Relaxed crystal structures

Ir4Ga3Al (P4/mmm), relaxed in r2SCAN:
{"group": "P4/mmm", "cell": {"a": 3.016, "c": 12.086}, "sites": [["Ir", "2g", 0, 0, 0.123], ["Ir", "2g", 0, 0, 0.3739], ["Al", "1c", 0.5, 0.5, 0], ["Ga", "1d", 0.5, 0.5, 0.5], ["Ga", "2h", 0.5, 0.5, 0.2489]]}

Li3Pt4Al (Im-3m), relaxed in r2SCAN:
{"group": "Im-3m", "cell": {"a": 5.908}, "sites": [["Pt", "8c", 0.25, 0.25, 0.25], ["Al", "2a", 0, 0, 0], ["Li", "6b", 0, 0.5, 0.5]]}

Ir4Zn3Al (Im-3m), relaxed in r2SCAN:
{"group": "Im-3m", "cell": {"a": 5.998}, "sites": [["Ir", "8c", 0.25, 0.25, 0.25], ["Al", "2a", 0, 0, 0], ["Zn", "6b", 0, 0.5, 0.5]]}

Ru4AlSi3 (Im-3m), relaxed in r2SCAN:
{"group": "Im-3m", "cell": {"a": 5.84}, "sites": [["Ru", "8c", 0.25, 0.25, 0.25], ["Al", "2a", 0, 0, 0], ["Si", "6b", 0, 0.5, 0.5]]}

Li3Pd4Al (Im-3m), relaxed in PBEsol:
{"group": "Im-3m", "cell": {"a": 5.912}, "sites": [["Pd", "8c", 0.25, 0.25, 0.25], ["Al", "2a", 0, 0, 0], ["Li", "6b", 0, 0.5, 0.5]]}

Rh4Zn3Al (Im-3m), relaxed in PBEsol:
{"group": "Im-3m", "cell": {"a": 5.942}, "sites": [["Rh", "8c", 0.25, 0.25, 0.25], ["Al", "2a", 0, 0, 0], ["Zn", "6b", 0, 0.5, 0.5]]}

Mg3Rh4Al (Im-3m), relaxed in PBEsol:
{"group": "Im-3m", "cell": {"a": 6.092}, "sites": [["Rh", "8c", 0.25, 0.25, 0.25], ["Al", "2a", 0, 0, 0], ["Mg", "6b", 0, 0.5, 0.5]]}

Rh4Be3Al (Im-3m), relaxed in r2SCAN:
{"group": "Im-3m", "cell": {"a": 5.656}, "sites": [["Rh", "8c", 0.25, 0.25, 0.25], ["Al", "2a", 0, 0, 0], ["Be", "6b", 0, 0.5, 0.5]]}

Mg3Ir4Al (Im-3m), relaxed in PBEsol:
{"group": "Im-3m", "cell": {"a": 6.102}, "sites": [["Ir", "8c", 0.25, 0.25, 0.25], ["Al", "2a", 0, 0, 0], ["Mg", "6b", 0, 0.5, 0.5]]}

Co4Be3Al (Im-3m), relaxed in r2SCAN:
{"group": "Im-3m", "cell": {"a": 5.3}, "sites": [["Co", "8c", 0.25, 0.25, 0.25], ["Al", "2a", 0, 0, 0], ["Be", "6b", 0, 0.5, 0.5]]}

Mg3Rh4Al (R-3m), relaxed in r2SCAN:
{"group": "R-3m", "cell": {"a": 4.32, "c": 21.178}, "sites": [["Mg", "3a", 0, 0, 0], ["Mg", "6c", 0, 0, 0.2511], ["Rh", "6c", 0, 0, 0.128], ["Rh", "6c", 0, 0, 0.3785], ["Al", "3b", 0, 0, 0.5]]}

Mg3Rh4Al (I41/amd), relaxed in r2SCAN:
{"group": "I4_1/amd", "origin": 2, "cell": {"a": 6.116, "c": 12.214}, "sites": [["Mg", "4a", 0, 0.75, 0.125], ["Mg", "8e", 0, 0.25, 0.1205], ["Rh", "16f", 0.2623, 0, 0], ["Al", "4b", 0, 0.25, 0.375]]}
